Relaxed surfaces of RuRh2O6 (P42/mnm)

Miller indices refer to the conventional cell with roughly a = 4.5 Å, c = 9.3 Å. A slab's termination, or an adsorbate's site, needn't be the most stable one. Unless it was free, the lattice is the bulk crystal's, which may come from another functional.

A (110) slab (48 O, 16 Rh and 8 Ru atoms, net moment 4.1 μB), relaxed in r2SCAN:
72
Lattice="6.3454 0 0 0 9.2784 0 0 0 26.4568" pbc="T T F"
O 0 0 7.232
O 0 3.14 7.234
O 0 6.138 7.234
Ru 0 4.639 8.33
Rh 0 1.53 8.431
O 1.968 1.515 8.434
O 4.377 1.515 8.434
O 1.953 4.639 8.373
O 4.392 4.639 8.373
Rh 0 7.748 8.431
O 1.968 7.764 8.434
O 4.377 7.764 8.434
Rh 3.173 3.09 8.523
Rh 3.173 6.189 8.523
Ru 3.173 0 8.614
O 0 0 9.706
O 0 3.134 9.656
O 0 6.144 9.656
O 3.173 0 10.447
O 3.173 3.105 10.44
O 3.173 6.173 10.44
Ru 0 0 11.61
O 1.213 1.535 11.631
O 5.132 1.535 11.631
Rh 0 3.096 11.609
O 1.257 4.639 11.611
Ru 3.173 4.639 11.64
O 5.089 4.639 11.611
Rh 0 6.182 11.609
O 1.213 7.743 11.631
O 5.132 7.743 11.631
Rh 3.173 1.558 11.68
Rh 3.173 7.72 11.68
O 3.173 0 12.939
O 3.173 3.125 12.884
O 3.173 6.153 12.884
O 0 0 13.518
O 0 3.125 13.573
O 0 6.153 13.573
Ru 3.173 0 14.846
O 1.96 1.535 14.826
O 4.386 1.535 14.826
Rh 0 1.558 14.776
Rh 3.173 3.096 14.848
Ru 0 4.639 14.817
O 1.916 4.639 14.846
O 4.429 4.639 14.846
Rh 3.173 6.182 14.848
Rh 0 7.72 14.776
O 1.96 7.743 14.826
O 4.386 7.743 14.826
O 0 0 16.009
O 0 3.105 16.017
O 0 6.173 16.017
O 3.173 0 16.75
O 3.173 3.134 16.801
O 3.173 6.144 16.801
Ru 0 0 17.843
Rh 0 3.09 17.934
Rh 0 6.189 17.934
O 1.205 1.515 18.023
Rh 3.173 1.53 18.025
O 5.141 1.515 18.023
Rh 3.173 7.748 18.025
O 1.205 7.764 18.023
O 5.141 7.764 18.023
O 1.22 4.639 18.084
Ru 3.173 4.639 18.127
O 5.126 4.639 18.084
O 3.173 0 19.225
O 3.173 3.14 19.222
O 3.173 6.138 19.222

A (103) slab (60 O, 20 Rh and 10 Ru atoms, net moment 1.5 μB), relaxed in r2SCAN:
90
Lattice="4.4869 0 0 0 16.3487 0 0 0 26.2069" pbc="T T F"
O 3.128 0.98 7.261
O 3.637 3.716 7.308
O 3.225 6.42 7.296
O 3.602 9.154 7.261
O 3.093 11.89 7.308
O 3.506 14.594 7.296
Rh 2.352 2.493 8.038
Rh 2.366 7.974 8.049
Rh 4.378 10.667 8.038
Rh 4.365 16.148 8.049
Ru 4.362 5.222 8.051
Ru 2.369 13.396 8.051
O 1.358 4.154 8.742
O 0.885 12.329 8.742
O 0.869 1.394 8.794
O 0.905 6.822 8.781
O 1.375 9.568 8.794
O 1.338 14.996 8.781
O 3.61 0.002 9.819
O 3.138 2.69 9.808
O 3.644 5.423 9.789
O 3.12 8.176 9.819
O 3.592 10.864 9.808
O 3.086 13.597 9.789
Rh 2.226 4.298 10.546
Rh 0.035 7.019 10.547
Rh 0.018 12.472 10.546
Rh 2.208 15.193 10.547
Ru 0.018 1.566 10.554
Ru 2.226 9.741 10.554
O 1.351 0.463 11.33
O 0.853 3.15 11.321
O 0.892 8.637 11.33
O 1.391 11.324 11.321
O 1.399 5.898 11.358
O 0.845 14.072 11.358
O 3.632 1.729 12.306
O 3.087 4.468 12.335
O 3.608 7.159 12.342
O 3.099 9.904 12.306
O 3.644 12.642 12.335
O 3.122 15.333 12.342
Rh 2.241 0.604 13.111
Rh 4.484 3.325 13.096
Ru 2.243 6.052 13.103
Rh 0.002 8.778 13.111
Rh 2.246 11.499 13.096
Ru 0 14.226 13.103
O 1.388 2.199 13.901
O 0.879 4.944 13.865
O 1.4 7.635 13.872
O 0.855 10.374 13.901
O 1.365 13.119 13.865
O 0.843 15.809 13.872
O 3.088 6.205 14.849
O 3.642 14.38 14.849
O 3.096 0.779 14.886
O 3.595 3.466 14.877
O 3.634 8.953 14.886
O 3.136 11.64 14.877
Ru 2.261 2.362 15.653
Rh 4.452 5.084 15.66
Rh 2.261 7.805 15.661
Ru 4.469 10.537 15.653
Rh 2.279 13.259 15.66
Rh 4.469 15.979 15.661
O 0.895 1.239 16.398
O 1.367 3.927 16.388
O 0.843 6.68 16.418
O 1.349 9.413 16.398
O 0.877 12.101 16.388
O 1.401 14.855 16.418
O 3.112 2.535 17.413
O 3.582 5.281 17.425
O 3.618 10.71 17.413
O 3.148 13.455 17.425
O 3.129 7.949 17.465
O 3.602 16.123 17.465
Rh 0.109 1.436 18.169
Rh 2.121 4.129 18.158
Ru 0.125 6.881 18.156
Rh 2.135 9.61 18.169
Rh 0.122 12.303 18.158
Ru 2.118 15.056 18.156
O 1.394 0.213 18.899
O 0.885 2.949 18.946
O 1.262 5.683 18.911
O 0.85 8.387 18.899
O 1.359 11.123 18.946
O 0.981 13.857 18.911

A (210) slab (72 O, 24 Rh and 12 Ru atoms, net moment 7.9 μB), relaxed in r2SCAN with the first 48 atoms held:
108
Lattice="9.2784 0 0 0 10.033 0 0 0 27.0492" pbc="T T F"
O 4.639 2.819 11.223
O 1.529 2.862 11.238
O 7.749 2.862 11.238
O 0 7.421 11.43
O 3.11 7.407 11.474
O 6.168 7.407 11.474
Ru 0 4.013 11.621
Rh 3.09 4.013 11.621
Rh 6.189 4.013 11.621
O 0 0.605 11.813
O 3.11 0.62 11.769
O 6.168 0.62 11.769
O 1.529 5.164 12.005
O 4.639 5.208 12.02
O 7.749 5.164 12.005
Rh 1.55 7.023 12.625
Ru 4.639 7.023 12.625
Rh 7.729 7.023 12.625
O 4.639 8.838 13.23
O 1.529 8.882 13.244
O 7.749 8.882 13.244
O 0 3.408 13.437
O 3.11 3.394 13.48
O 6.168 3.394 13.48
Ru 0 0 13.628
Rh 3.09 0 13.628
Rh 6.189 0 13.628
O 0 6.625 13.819
O 3.11 6.639 13.776
O 6.168 6.639 13.776
O 1.529 1.151 14.012
O 4.639 1.195 14.026
O 7.749 1.151 14.012
Rh 1.55 3.01 14.631
Ru 4.639 3.01 14.631
Rh 7.729 3.01 14.631
O 4.639 4.825 15.236
O 1.529 4.869 15.251
O 7.749 4.869 15.251
O 0 9.428 15.443
O 3.11 9.413 15.487
O 6.168 9.413 15.487
Ru 0 6.02 15.635
Rh 3.09 6.02 15.635
Rh 6.189 6.02 15.635
O 0 2.612 15.826
O 3.11 2.626 15.782
O 6.168 2.626 15.782
O 1.483 0.906 7.113
O 4.639 0.932 7.121
O 7.795 0.906 7.113
O 0 5.419 7.458
O 3.144 5.39 7.459
O 6.135 5.39 7.459
Ru 0 1.884 7.647
Rh 3.098 1.981 7.649
Rh 6.18 1.981 7.649
O 1.505 3.168 7.918
O 4.639 3.185 7.947
O 7.774 3.168 7.918
Ru 4.639 5.049 8.505
Rh 1.528 5.012 8.587
Rh 7.75 5.012 8.587
O 4.639 6.893 9.144
O 1.522 6.89 9.186
O 7.756 6.89 9.186
O 0 1.416 9.453
O 3.111 1.381 9.459
O 6.168 1.381 9.459
Ru 0 7.99 9.695
Rh 3.09 8.011 9.651
Rh 6.188 8.011 9.651
O 0 4.616 9.803
O 3.13 4.632 9.761
O 6.148 4.632 9.761
O 1.52 9.19 9.925
O 7.759 9.19 9.925
O 4.639 9.229 9.954
Rh 1.55 0.999 10.62
Ru 4.639 1.006 10.605
Rh 7.728 0.999 10.62
O 1.529 7.169 16.019
O 4.639 7.183 16.03
O 7.749 7.169 16.019
Rh 1.53 9.016 16.651
Ru 4.639 8.989 16.73
Rh 7.749 9.016 16.651
O 1.51 0.838 17.312
O 4.639 0.818 17.314
O 7.769 0.838 17.312
O 0 5.378 17.419
O 3.137 5.408 17.487
O 6.142 5.408 17.487
Ru 0 2.046 17.573
Rh 3.084 2.013 17.605
Rh 6.194 2.013 17.605
O 0 8.612 17.792
O 3.148 8.642 17.786
O 6.13 8.642 17.786
O 1.511 3.097 18.223
O 4.639 3.09 18.245
O 7.768 3.097 18.223
Rh 1.542 5 18.626
Rh 7.736 5 18.626
Ru 4.639 4.922 18.709
O 3.153 4.848 19.811
O 6.126 4.848 19.811
O 0 4.905 19.778

A (111) slab (48 O, 16 Rh and 8 Ru atoms, net moment 5.9 μB), relaxed in r2SCAN with the first 34 atoms held:
72
Lattice="6.3454 0 0 3.1727 9.8058 0 0 0 28.3805" pbc="T T F"
Rh 3.173 5.26 11.521
O 5.132 5.279 11.528
O 7.559 5.279 11.528
O 6.345 0.256 11.881
Ru 6.345 6.726 12.023
O 3.173 3.391 12.164
Rh 3.173 8.192 12.524
O 5.132 8.173 12.517
O 7.559 8.173 12.517
O 6.345 3.149 12.87
Rh 6.345 9.65 13.022
O 3.173 6.319 13.214
O 1.913 1.31 13.524
O 4.432 1.31 13.524
Ru 6.345 1.31 13.524
O 6.345 6.107 13.833
Rh 3.173 2.776 14.025
O 3.173 9.276 14.177
Rh 6.345 4.233 14.523
O 1.959 4.253 14.53
O 4.386 4.253 14.53
O 6.345 9.035 14.883
Ru 3.173 5.7 15.025
O 6.345 2.364 15.166
O 4.386 7.146 15.519
O 8.305 7.146 15.519
Rh 6.345 7.166 15.526
O 3.173 2.123 15.872
Rh 3.173 8.623 16.024
O 6.345 5.292 16.216
O 1.259 0.283 16.526
Ru 3.173 0.283 16.526
O 5.086 0.283 16.526
O 3.173 5.081 16.835
O 3.173 7.079 7.654
O 3.173 1.321 8.923
Ru 3.173 7.845 9.121
O 4.391 9.288 9.391
O 8.3 9.288 9.391
Rh 6.345 9.212 9.634
O 3.173 4.185 9.846
Rh 6.345 0.917 10.07
O 6.345 7.4 10.28
O 1.223 2.412 10.439
Ru 3.173 2.411 10.406
O 5.122 2.412 10.439
O 3.173 7.121 10.822
Rh 6.345 3.804 11.09
O 3.173 0.539 11.206
Rh 6.345 1.756 17.015
O 6.345 8.257 17.165
O 1.22 3.229 17.53
Rh 3.173 3.241 17.486
O 5.125 3.229 17.53
O 3.173 8.028 17.87
Ru 6.345 4.648 18.112
O 3.173 1.361 18.161
Rh 3.173 6.175 18.527
O 5.131 6.125 18.579
O 7.559 6.125 18.579
O 6.345 1.032 18.816
Rh 6.345 7.652 18.969
O 5.13 9.064 19.617
O 7.561 9.064 19.617
Ru 3.173 8.986 19.66
O 6.345 3.943 19.794
Rh 3.173 0.854 19.997
O 3.173 7.221 20.196
Rh 6.345 2.097 20.408
O 1.868 2.077 20.62
O 4.478 2.077 20.62
O 6.345 0.218 21.165
